Relaxed structures from a DFT study of Cl on O's site in MgO (Fm-3m)

They can include metastable forms and reference structures, such as a clean host or a free molecule. Learned potentials proposed many of the starting structures, and made any amorphous part.

A periodic cell (ClMg80O79, charge +1), relaxed in HSE06:
160
Lattice="4.2019 8.4039 -8.4039 8.4039 8.4039 4.2019 8.4039 -8.4039 4.2019" pbc="T T T"
O 8.402 4.208 -6.298
Mg 4.2 6.301 -6.305
O 6.304 6.305 -6.306
Mg 8.402 6.332 -6.277
Mg 6.302 8.407 -6.306
O 8.402 8.411 -6.298
O 8.402 12.6 -6.297
Mg 12.602 0.001 -4.202
Mg 10.525 2.102 -4.176
O 12.607 2.102 -4.198
O 2.107 4.208 -4.201
Mg 4.201 4.202 -4.205
O 6.304 4.2 -4.2
Mg 8.401 4.228 -4.174
O 10.499 4.2 -4.201
Mg 12.602 4.202 -4.202
O 4.204 6.298 -4.208
Mg 6.302 6.303 -4.201
O 8.4 6.309 -4.195
Mg 10.501 6.301 -4.2
O 12.599 6.298 -4.204
O 6.3 8.407 -4.202
Mg 8.403 8.405 -4.198
O 10.497 8.4 -4.201
Mg 12.578 8.379 -4.204
O 8.407 10.505 -4.203
Mg 10.492 10.505 -4.206
O 12.548 10.505 -4.204
O 10.497 12.611 -4.201
Mg 12.578 12.632 -4.203
O 12.599 14.712 -4.204
O 8.4 2.102 -4.144
Mg 6.302 0.004 -2.097
O 8.403 -0.004 -2.093
Mg 10.504 -0.003 -2.1
O 12.605 -0.004 -2.107
O 2.105 2.102 -2.096
Mg 4.198 2.102 -2.097
O 6.298 2.102 -2.096
Mg 8.398 2.102 -2.088
O 10.504 2.102 -2.1
Mg 12.61 2.102 -2.113
O 14.711 2.102 -2.105
O 4.203 4.196 -2.105
Mg 6.302 4.199 -2.097
O 8.403 4.208 -2.093
Mg 10.504 4.206 -2.1
O 12.605 4.207 -2.107
Mg 14.706 4.199 -2.104
O 6.3 6.302 -2.097
Mg 8.405 6.306 -2.097
O 10.504 6.303 -2.1
Mg 12.604 6.306 -2.104
O 14.708 6.302 -2.104
Mg 16.806 6.275 -2.076
Mg 6.305 8.401 -2.102
O 8.404 8.407 -2.095
Mg 10.504 8.401 -2.1
O 12.605 8.407 -2.106
Mg 14.704 8.401 -2.099
O 16.806 8.399 -2.096
Mg 8.429 10.505 -2.121
O 10.504 10.505 -2.1
Mg 12.58 10.505 -2.079
O 14.701 10.505 -2.097
Mg 10.504 12.609 -2.1
O 12.605 12.604 -2.106
Mg 14.704 12.61 -2.099
Mg 16.805 10.505 -1.881
O 12.608 2.102 -0.056
Mg 6.327 -2.072 0.002
O 8.41 -2.095 0.003
Mg 10.507 -2.098 -0.001
O 2.095 0.007 -0.001
Mg 4.201 0.018 0.001
O 6.307 0.007 0.002
Mg 8.407 0.001 0.001
O 10.51 0.003 0
Mg 12.607 -0.025 -0.027
Mg 2.104 2.102 0.004
O 4.201 2.102 0.001
Mg 6.299 2.102 -0.002
O 8.402 2.102 -0.003
Mg 10.483 2.102 -0.025
Mg 14.733 2.102 -0.026
Mg 4.201 4.185 0.001
O 6.307 4.196 0.002
Mg 8.407 4.202 0.001
O 10.51 4.2 0
Mg 12.607 4.228 -0.027
O 14.704 4.2 0
Mg 16.807 4.202 0.004
Mg 6.327 6.275 0.002
O 8.41 6.298 0.003
Mg 10.507 6.301 -0.001
O 12.608 6.309 -0.006
Mg 14.706 6.303 0.001
O 16.804 6.298 0.007
Mg 18.905 6.306 0.002
Mg 8.431 8.379 0.003
O 10.511 8.4 0
Mg 12.605 8.405 -0.003
O 14.708 8.407 0.002
Mg 16.805 8.379 0.028
O 18.903 8.407 0.001
Mg 10.517 10.505 0.005
O 12.602 10.505 0.002
Mg 14.68 10.505 0.027
Mg 12.607 2.102 1.882
Mg 6.304 -4.198 2.104
O 8.404 -4.203 2.099
Mg 10.508 -4.204 2.102
O 6.299 -2.098 2.099
Mg 8.403 -2.1 2.102
O 10.508 -2.102 2.104
Mg 12.606 -2.129 2.077
Mg 6.298 0.004 2.101
O 8.402 0.003 2.104
Mg 10.503 -0.003 2.099
O 12.606 -0.005 2.097
Mg 4.204 2.102 2.098
O 6.297 2.102 2.097
Mg 8.377 2.102 2.075
O 10.501 2.102 2.096
O 14.711 2.102 2.098
Mg 6.298 4.199 2.101
O 8.402 4.2 2.104
Mg 10.503 4.206 2.099
O 12.606 4.208 2.097
Mg 14.708 4.206 2.1
O 16.808 4.2 2.107
O 6.299 6.302 2.099
Mg 8.403 6.304 2.102
O 10.507 6.305 2.104
Mg 12.606 6.332 2.077
O 14.704 6.305 2.105
Mg 16.809 6.301 2.105
O 18.908 6.304 2.102
O 8.404 8.407 2.099
Mg 10.508 8.408 2.102
O 12.607 8.411 2.097
O 10.499 -4.208 4.201
O 12.605 -2.159 4.203
Mg 10.479 -2.129 4.202
Mg 12.605 -0.22 4.203
O 10.5 -0.005 4.202
O 14.711 -0.005 4.203
Mg 10.285 2.102 4.201
Cl 12.605 2.102 4.203
Mg 14.926 2.102 4.204
O 16.864 2.102 4.205
O 10.5 4.208 4.202
O 14.711 4.208 4.203
Mg 16.834 4.228 4.205
Mg 12.605 4.424 4.203
Mg 10.479 6.332 4.202
O 12.605 6.363 4.202
Mg 14.707 -0.003 6.306
O 14.709 2.102 6.309
Mg 16.833 2.102 6.33

A periodic cell (ClMg80O79, charge +1), relaxed in DD-r2SCAN (33.3% exact exchange):
160
Lattice="4.1658 8.3316 -8.3316 8.3316 8.3316 4.1658 8.3316 -8.3316 4.1658" pbc="T T T"
Mg 4.163 6.247 -6.251
O 6.249 6.251 -6.251
Mg 6.248 8.335 -6.252
O 8.329 4.172 -6.242
Mg 8.329 6.277 -6.223
O 8.329 8.338 -6.243
O 8.329 12.491 -6.243
Mg 12.493 0.001 -4.165
O 12.498 2.083 -4.162
O 2.089 4.171 -4.165
Mg 4.165 4.165 -4.168
O 6.25 4.164 -4.164
O 10.408 4.163 -4.164
Mg 12.493 4.165 -4.165
O 4.167 6.244 -4.171
Mg 6.247 6.249 -4.165
Mg 10.41 6.247 -4.163
O 12.489 6.244 -4.168
O 8.327 6.254 -4.158
O 6.245 8.334 -4.166
Mg 8.33 8.332 -4.161
O 10.406 8.327 -4.165
Mg 12.469 8.307 -4.167
O 8.333 10.414 -4.166
Mg 10.4 10.415 -4.169
O 12.439 10.415 -4.168
O 10.406 12.502 -4.165
Mg 12.469 12.522 -4.167
O 12.489 14.586 -4.167
O 8.327 2.083 -4.108
Mg 10.434 2.083 -4.14
Mg 8.328 4.19 -4.138
Mg 6.247 0.003 -2.078
O 8.33 -0.005 -2.075
Mg 10.413 -0.003 -2.082
O 12.496 -0.005 -2.089
O 2.087 2.083 -2.077
Mg 4.162 2.083 -2.079
O 6.243 2.083 -2.077
Mg 8.326 2.083 -2.069
O 10.413 2.083 -2.082
Mg 12.501 2.083 -2.095
O 14.584 2.083 -2.087
O 4.166 4.16 -2.087
Mg 6.247 4.163 -2.078
O 8.33 4.171 -2.075
Mg 10.413 4.169 -2.082
O 12.496 4.171 -2.089
Mg 14.579 4.163 -2.086
O 6.245 6.247 -2.079
O 10.413 6.249 -2.082
O 14.581 6.247 -2.085
Mg 16.661 6.221 -2.058
Mg 8.332 6.251 -2.079
Mg 12.494 6.251 -2.085
Mg 6.25 8.328 -2.084
O 8.331 8.334 -2.076
Mg 10.413 8.329 -2.082
O 12.495 8.334 -2.087
Mg 14.576 8.328 -2.08
O 16.661 8.325 -2.077
Mg 8.355 10.415 -2.102
O 10.413 10.415 -2.082
Mg 12.471 10.415 -2.062
O 14.573 10.415 -2.078
Mg 10.413 12.5 -2.082
O 12.496 12.495 -2.087
Mg 14.576 12.501 -2.08
Mg 16.66 10.415 -1.865
O 12.499 2.083 -0.056
Mg 6.272 -2.055 0.002
O 8.337 -2.078 0.004
Mg 10.417 -2.081 -0.001
O 2.077 0.007 0
Mg 4.165 0.018 0.001
O 6.252 0.006 0.003
Mg 8.334 0.001 0.001
O 10.419 0.003 0
Mg 12.498 -0.024 -0.026
Mg 2.085 2.083 0.004
O 4.165 2.083 0.001
Mg 6.244 2.083 -0.002
O 8.329 2.083 -0.002
Mg 10.393 2.083 -0.024
Mg 14.605 2.083 -0.025
Mg 4.165 4.148 0.001
O 6.252 4.16 0.003
Mg 8.334 4.165 0.001
O 10.419 4.163 0
Mg 12.498 4.19 -0.026
O 14.577 4.164 0
Mg 16.662 4.165 0.004
Mg 6.272 6.221 0.002
O 8.337 6.244 0.004
Mg 10.416 6.247 -0.001
Mg 14.579 6.249 0.001
O 16.659 6.244 0.008
O 12.499 6.254 -0.006
Mg 18.742 6.251 0.003
Mg 8.357 8.307 0.003
O 10.42 8.327 0.001
Mg 12.496 8.332 -0.002
O 14.581 8.334 0.002
Mg 16.66 8.307 0.028
O 18.739 8.334 0.002
Mg 10.426 10.415 0.006
O 12.493 10.415 0.003
Mg 14.553 10.415 0.027
Mg 12.498 2.083 1.867
Mg 6.249 -4.162 2.087
O 8.332 -4.168 2.082
Mg 10.417 -4.169 2.084
O 6.244 -2.081 2.082
Mg 8.33 -2.083 2.084
O 10.416 -2.085 2.086
Mg 12.497 -2.111 2.06
Mg 6.244 0.003 2.084
O 8.329 0.002 2.086
Mg 10.411 -0.004 2.081
O 12.497 -0.006 2.079
Mg 4.167 2.083 2.081
O 6.242 2.083 2.079
Mg 8.304 2.083 2.058
O 10.409 2.083 2.078
O 14.585 2.083 2.08
Mg 6.243 4.163 2.084
O 8.329 4.164 2.086
Mg 10.411 4.17 2.081
O 12.497 4.172 2.079
Mg 14.582 4.17 2.082
O 16.662 4.163 2.089
O 6.244 6.247 2.082
Mg 8.33 6.249 2.084
Mg 16.664 6.247 2.087
O 18.745 6.249 2.084
O 10.416 6.251 2.086
Mg 12.497 6.277 2.06
O 14.577 6.251 2.087
O 8.331 8.334 2.082
Mg 10.417 8.335 2.084
O 12.498 8.338 2.079
O 10.408 -4.172 4.165
Mg 10.389 -2.111 4.166
O 12.496 -2.142 4.167
Mg 12.496 -0.219 4.167
O 10.408 -0.006 4.166
O 14.584 -0.006 4.168
Mg 10.196 2.083 4.165
Cl 12.496 2.083 4.167
Mg 14.796 2.083 4.169
O 16.719 2.083 4.17
O 10.408 4.172 4.166
O 14.584 4.172 4.168
Mg 16.689 4.19 4.169
Mg 12.496 4.384 4.167
Mg 10.389 6.277 4.166
O 12.496 6.308 4.167
Mg 14.581 -0.004 6.253
O 14.583 2.083 6.255
Mg 16.688 2.083 6.275

A periodic cell (ClMg80O79, charge +1), relaxed in r2SCAN:
160
Lattice="4.2038 8.4076 -8.4076 8.4076 8.4076 4.2038 8.4076 -8.4076 4.2038" pbc="T T T"
O 8.405 4.21 -6.3
Mg 4.201 6.304 -6.308
O 6.306 6.308 -6.308
Mg 8.405 6.334 -6.28
Mg 6.305 8.411 -6.308
O 8.405 8.414 -6.3
O 8.405 12.605 -6.3
Mg 12.607 0.001 -4.203
Mg 10.529 2.102 -4.177
O 12.612 2.102 -4.199
O 2.108 4.209 -4.203
Mg 4.203 4.203 -4.206
O 6.307 4.202 -4.202
Mg 8.404 4.229 -4.176
O 10.503 4.201 -4.202
Mg 12.607 4.203 -4.203
O 4.205 6.301 -4.209
Mg 6.304 6.306 -4.203
O 8.404 6.311 -4.196
Mg 10.505 6.304 -4.201
O 12.604 6.301 -4.206
O 6.302 8.41 -4.204
Mg 8.406 8.408 -4.199
O 10.501 8.403 -4.203
Mg 12.583 8.383 -4.205
O 8.41 10.51 -4.204
Mg 10.495 10.51 -4.207
O 12.554 10.51 -4.206
O 10.501 12.616 -4.203
Mg 12.583 12.636 -4.205
O 12.604 14.718 -4.206
O 8.404 2.102 -4.146
Mg 6.304 0.003 -2.097
O 8.406 -0.005 -2.094
Mg 10.508 -0.003 -2.101
O 12.61 -0.005 -2.108
O 2.105 2.102 -2.096
Mg 4.2 2.102 -2.098
O 6.3 2.102 -2.096
Mg 8.402 2.102 -2.088
O 10.508 2.102 -2.101
Mg 12.615 2.102 -2.114
O 14.717 2.102 -2.106
O 4.204 4.198 -2.105
Mg 6.304 4.201 -2.097
O 8.406 4.209 -2.094
Mg 10.508 4.207 -2.101
O 12.61 4.209 -2.108
Mg 14.712 4.201 -2.105
O 6.302 6.304 -2.098
Mg 8.408 6.308 -2.098
O 10.508 6.306 -2.101
Mg 12.608 6.308 -2.104
O 14.714 6.304 -2.104
Mg 16.813 6.278 -2.076
Mg 6.307 8.404 -2.103
O 8.407 8.41 -2.096
Mg 10.508 8.405 -2.101
O 12.609 8.41 -2.106
Mg 14.709 8.404 -2.099
O 16.813 8.402 -2.096
Mg 8.432 10.51 -2.122
O 10.508 10.51 -2.101
Mg 12.585 10.51 -2.08
O 14.707 10.51 -2.097
Mg 10.508 12.614 -2.101
O 12.609 12.609 -2.106
Mg 14.709 12.615 -2.099
Mg 16.812 10.51 -1.883
O 12.613 2.102 -0.055
Mg 6.329 -2.074 0.002
O 8.413 -2.097 0.004
Mg 10.511 -2.1 -0.001
O 2.096 0.006 0
Mg 4.203 0.018 0.001
O 6.309 0.006 0.002
Mg 8.41 0.001 0.001
O 10.514 0.003 0
Mg 12.612 -0.025 -0.026
Mg 2.104 2.102 0.004
O 4.203 2.102 0.001
Mg 6.301 2.102 -0.002
O 8.405 2.102 -0.002
Mg 10.488 2.102 -0.024
Mg 14.738 2.102 -0.025
Mg 4.202 4.186 0.001
O 6.309 4.198 0.002
Mg 8.41 4.203 0.001
O 10.514 4.201 0
Mg 12.612 4.229 -0.026
O 14.71 4.202 0
Mg 16.814 4.203 0.004
Mg 6.329 6.278 0.002
O 8.413 6.301 0.004
Mg 10.511 6.304 -0.001
O 12.613 6.311 -0.006
Mg 14.712 6.306 0.001
O 16.811 6.301 0.008
Mg 18.913 6.308 0.003
Mg 8.433 8.383 0.003
O 10.515 8.403 0.001
Mg 12.61 8.408 -0.002
O 14.714 8.41 0.002
Mg 16.812 8.383 0.028
O 18.911 8.41 0.002
Mg 10.521 10.51 0.006
O 12.607 10.51 0.003
Mg 14.686 10.51 0.027
Mg 12.612 2.102 1.885
Mg 6.306 -4.2 2.106
O 8.408 -4.206 2.101
Mg 10.512 -4.207 2.103
O 6.301 -2.1 2.101
Mg 8.406 -2.102 2.103
O 10.511 -2.104 2.105
Mg 12.611 -2.13 2.078
Mg 6.301 0.003 2.103
O 8.405 0.002 2.105
Mg 10.506 -0.004 2.1
O 12.611 -0.006 2.098
Mg 4.205 2.102 2.1
O 6.3 2.102 2.098
Mg 8.38 2.102 2.077
O 10.505 2.102 2.098
O 14.717 2.102 2.099
Mg 6.301 4.201 2.103
O 8.405 4.202 2.105
Mg 10.506 4.208 2.1
O 12.611 4.21 2.098
Mg 14.715 4.208 2.101
O 16.815 4.201 2.108
O 6.301 6.304 2.101
Mg 8.406 6.306 2.103
O 10.511 6.308 2.105
Mg 12.611 6.334 2.078
O 14.71 6.308 2.106
Mg 16.816 6.304 2.106
O 18.916 6.306 2.103
O 8.407 8.41 2.101
Mg 10.512 8.411 2.103
O 12.612 8.414 2.098
O 10.504 -4.21 4.203
O 12.61 -2.161 4.205
Mg 10.484 -2.13 4.204
Mg 12.61 -0.219 4.205
O 10.503 -0.006 4.204
O 14.717 -0.006 4.206
Mg 10.29 2.102 4.203
Cl 12.61 2.102 4.205
Mg 14.93 2.102 4.206
O 16.871 2.102 4.208
O 10.503 4.21 4.204
O 14.717 4.21 4.206
Mg 16.841 4.229 4.207
Mg 12.61 4.423 4.205
Mg 10.484 6.334 4.204
O 12.61 6.365 4.205
Mg 14.714 -0.004 6.31
O 14.716 2.102 6.312
Mg 16.84 2.102 6.333
